Relaxed structures: P-3m1 CaO2H2(0001) on R-3m GeSb2Te4(0001)

4 cells of CaO2H2(0001) on 3 of GeSb2Te4(0001), with [2-1-10] along [10-10]; the film is strained by +3.3% and +3.3% in the plane and −2.5% along its normal. The learned potential PET-MAD placed the film on the substrate, for up to three pairs of terminations. DFT then relaxed up to 6 Å on each side of the interface, with the rest of the substrate held and the rest of the film rigid, and the same atoms of each slab alone.

The interface (16 Ca, 6 Ge, 32 H, 32 O, 12 Sb and 24 Te atoms), relaxed in r2SCAN+rVV10:
122
Lattice="0 7.3783 0 -6.3898 -3.6891 0 0 0 60.48" pbc="T T F"
Te -6.388 -1.229 7.744
Te -2.128 -1.229 7.744
Te -4.258 2.46 7.744
Sb -6.384 1.232 9.443
Sb -2.124 1.232 9.443
Sb -4.254 4.921 9.443
Te -6.388 -3.687 11.453
Te -4.258 0.002 11.453
Te -2.129 3.691 11.453
Ge -2.13 -1.23 13.11
Ge -4.26 2.459 13.11
Ge 0 2.459 13.11
Te -4.26 -2.459 14.799
Te -2.13 1.23 14.799
Te 0 4.919 14.799
Sb -4.26 0 16.807
Sb 0 0 16.807
Sb -2.13 3.689 16.807
Te -2.13 -1.23 18.507
Te -4.26 2.459 18.507
Te 0 2.459 18.507
Te -4.26 -2.459 21.463
Te -2.13 1.23 21.463
Te 0 4.919 21.463
Sb -4.26 0 23.163
Sb 0 0 23.163
Sb -2.13 3.689 23.163
Te -2.13 -1.23 25.171
Te -4.26 2.459 25.171
Te 0 2.459 25.171
Ge -4.26 -2.459 26.86
Ge -2.13 1.23 26.86
Ge 0 4.919 26.86
Te -4.255 0.004 28.537
Te -0.008 0.004 28.537
Te -2.131 3.682 28.537
Sb -6.375 -1.219 30.547
Sb -4.279 2.47 30.547
Sb -2.131 6.129 30.547
Te -2.133 1.231 32.183
Te -4.263 -2.458 32.269
Te -0.003 4.919 32.269
H -5.323 -0.657 34.66
H -2.146 1.217 34.746
H -5.326 3.091 34.66
H -2.176 4.901 34.659
O -5.335 -0.638 35.62
O -5.335 3.071 35.62
O -2.156 4.905 35.62
O -2.146 1.216 35.705
Ca -3.213 -0.632 36.736
Ca -0.012 1.216 36.737
Ca -3.213 3.064 36.737
Ca -0.016 4.905 36.691
O -4.293 1.216 37.823
O -1.072 3.076 37.823
O -4.275 4.906 37.837
O -1.072 6.735 37.823
H -4.308 1.213 38.786
H -1.067 3.087 38.787
H -4.279 4.904 38.801
H -1.067 6.717 38.786
H -5.347 -0.633 39.331
H -2.15 1.207 39.331
H -5.347 3.05 39.331
H -2.151 4.897 39.331
O -5.346 -0.635 40.295
O -2.151 1.209 40.295
O -5.346 3.054 40.295
O -2.151 4.898 40.295
Ca -3.216 -0.635 41.399
Ca -0.021 1.21 41.399
Ca -3.216 3.055 41.399
Ca -0.021 4.899 41.399
O -4.28 1.207 42.502
O -1.085 3.052 42.502
O -4.28 4.896 42.502
O -1.085 6.741 42.502
H -4.281 1.206 43.469
H -1.086 3.051 43.469
H -4.281 4.895 43.469
H -1.086 6.74 43.469
H -5.347 -0.635 43.938
H -2.152 1.21 43.938
H -5.347 3.054 43.938
H -2.152 4.899 43.938
O -5.346 -0.635 44.906
O -2.151 1.209 44.906
O -5.346 3.054 44.906
O -2.151 4.898 44.906
Ca -3.216 -0.635 46.009
Ca -0.021 1.21 46.009
Ca -3.216 3.055 46.009
Ca -0.021 4.899 46.009
O -4.28 1.207 47.112
O -1.085 3.052 47.112
O -4.28 4.896 47.112
O -1.085 6.741 47.112
H -4.283 1.207 48.074
H -1.088 3.052 48.074
H -4.283 4.896 48.074
H -1.088 6.741 48.074
H -5.354 -0.637 48.62
H -2.159 1.208 48.62
H -5.354 3.052 48.62
H -2.159 4.897 48.62
O -5.35 -0.633 49.581
O -2.155 1.211 49.581
O -5.35 3.056 49.581
O -2.155 4.901 49.581
Ca -3.22 -0.633 50.679
Ca -0.025 1.212 50.679
Ca -3.22 3.057 50.679
Ca -0.025 4.901 50.679
O -4.287 1.21 51.769
O -1.092 3.055 51.769
O -4.287 4.899 51.769
O -1.092 6.744 51.769
H -4.282 1.208 52.728
H -1.087 3.053 52.728
H -4.282 4.897 52.728
H -1.087 6.742 52.728

The strained slab of P-3m1 CaO2H2(0001) alone (16 Ca, 32 H and 32 O atoms), relaxed in r2SCAN+rVV10:
80
Lattice="0 7.3783 0 -6.3898 -3.6891 0 0 0 32" pbc="T T F"
H -5.342 -0.646 6.972
H -2.147 1.199 6.972
H -5.342 3.044 6.972
H -2.147 4.888 6.972
O -5.344 -0.641 7.931
O -2.149 1.203 7.931
O -5.344 3.048 7.931
O -2.149 4.892 7.931
Ca -3.214 -0.642 9.022
Ca -0.019 1.203 9.022
Ca -3.214 3.047 9.022
Ca -0.019 4.892 9.022
O -4.279 1.203 10.122
O -1.084 3.047 10.122
O -4.279 4.892 10.122
O -1.084 6.737 10.122
H -4.281 1.199 11.086
H -1.086 3.044 11.086
H -4.281 4.888 11.086
H -1.086 6.733 11.086
H -5.356 -0.648 11.628
H -2.161 1.197 11.628
H -5.356 3.041 11.628
H -2.161 4.886 11.628
O -5.359 -0.646 12.592
O -2.164 1.199 12.592
O -5.359 3.043 12.592
O -2.164 4.888 12.592
Ca -3.229 -0.645 13.695
Ca -0.034 1.2 13.695
Ca -3.229 3.044 13.695
Ca -0.034 4.889 13.695
O -4.293 1.197 14.798
O -1.098 3.042 14.798
O -4.293 4.886 14.798
O -1.098 6.731 14.798
H -4.293 1.196 15.765
H -1.099 3.041 15.765
H -4.293 4.885 15.765
H -1.099 6.73 15.765
H -5.36 -0.645 16.235
H -2.165 1.199 16.235
H -5.36 3.044 16.235
H -2.165 4.888 16.235
O -5.359 -0.646 17.202
O -2.164 1.199 17.202
O -5.359 3.043 17.202
O -2.164 4.888 17.202
Ca -3.229 -0.645 18.305
Ca -0.034 1.2 18.305
Ca -3.229 3.044 18.305
Ca -0.034 4.889 18.305
O -4.293 1.197 19.408
O -1.098 3.042 19.408
O -4.293 4.886 19.408
O -1.098 6.731 19.408
H -4.296 1.197 20.37
H -1.101 3.042 20.37
H -4.296 4.886 20.37
H -1.101 6.731 20.37
H -5.367 -0.647 20.916
H -2.172 1.197 20.916
H -5.367 3.042 20.916
H -2.172 4.886 20.916
O -5.363 -0.644 21.877
O -2.168 1.201 21.877
O -5.363 3.046 21.877
O -2.168 4.89 21.877
Ca -3.233 -0.643 22.975
Ca -0.038 1.202 22.975
Ca -3.233 3.046 22.975
Ca -0.038 4.891 22.975
O -4.3 1.2 24.066
O -1.105 3.045 24.066
O -4.3 4.889 24.066
O -1.105 6.734 24.066
H -4.295 1.198 25.024
H -1.1 3.043 25.024
H -4.295 4.887 25.024
H -1.1 6.732 25.024
